Relaxed crystal structures

Li2Ta2N3 (P63/mmc), relaxed in r2SCAN:
{"group": "P6_3/mmc", "cell": {"a": 3.016, "c": 17.051}, "sites": [["Li", "4f", "1/3", "2/3", 0.9579], ["Ta", "4e", 0, 0, 0.1664], ["N", "2c", "1/3", "2/3", 0.25], ["N", "4f", "1/3", "2/3", 0.0911]]}

CaYTa2N4 (Pnnm), relaxed in r2SCAN:
{"group": "Pnnm", "cell": {"a": 11.185, "b": 5.441, "c": 3.144}, "sites": [["Y", "2a", 0, 0, 0], ["Ca", "2d", 0, 0.5, 0.5], ["Ta", "4g", 0.2491, 0.6657, 0], ["N", "4g", 0.1379, 0.3302, 0], ["N", "4g", 0.3651, 0.3349, 0]]}

Ta3N2 (P63/mcm), relaxed in r2SCAN:
{"group": "P6_3/mcm", "cell": {"a": 5.135, "c": 5.498}, "sites": [["Ta", "6g", 0.3431, 0, 0.25], ["N", "4d", "1/3", "2/3", 0]]}

CaLuTa2N4 (Pnnm), relaxed in r2SCAN:
{"group": "Pnnm", "cell": {"a": 11.048, "b": 5.42, "c": 3.125}, "sites": [["Lu", "2a", 0, 0, 0], ["Ca", "2d", 0, 0.5, 0.5], ["Ta", "4g", 0.2487, 0.6653, 0], ["N", "4g", 0.1369, 0.3257, 0], ["N", "4g", 0.3682, 0.339, 0]]}

YMgTa2N4 (Pnnm), relaxed in r2SCAN:
{"group": "Pnnm", "cell": {"a": 10.881, "b": 5.338, "c": 3.098}, "sites": [["Y", "2a", 0, 0, 0], ["Mg", "2d", 0, 0.5, 0.5], ["Ta", "4g", 0.2504, 0.6668, 0], ["N", "4g", 0.1294, 0.3441, 0], ["N", "4g", 0.367, 0.3215, 0]]}
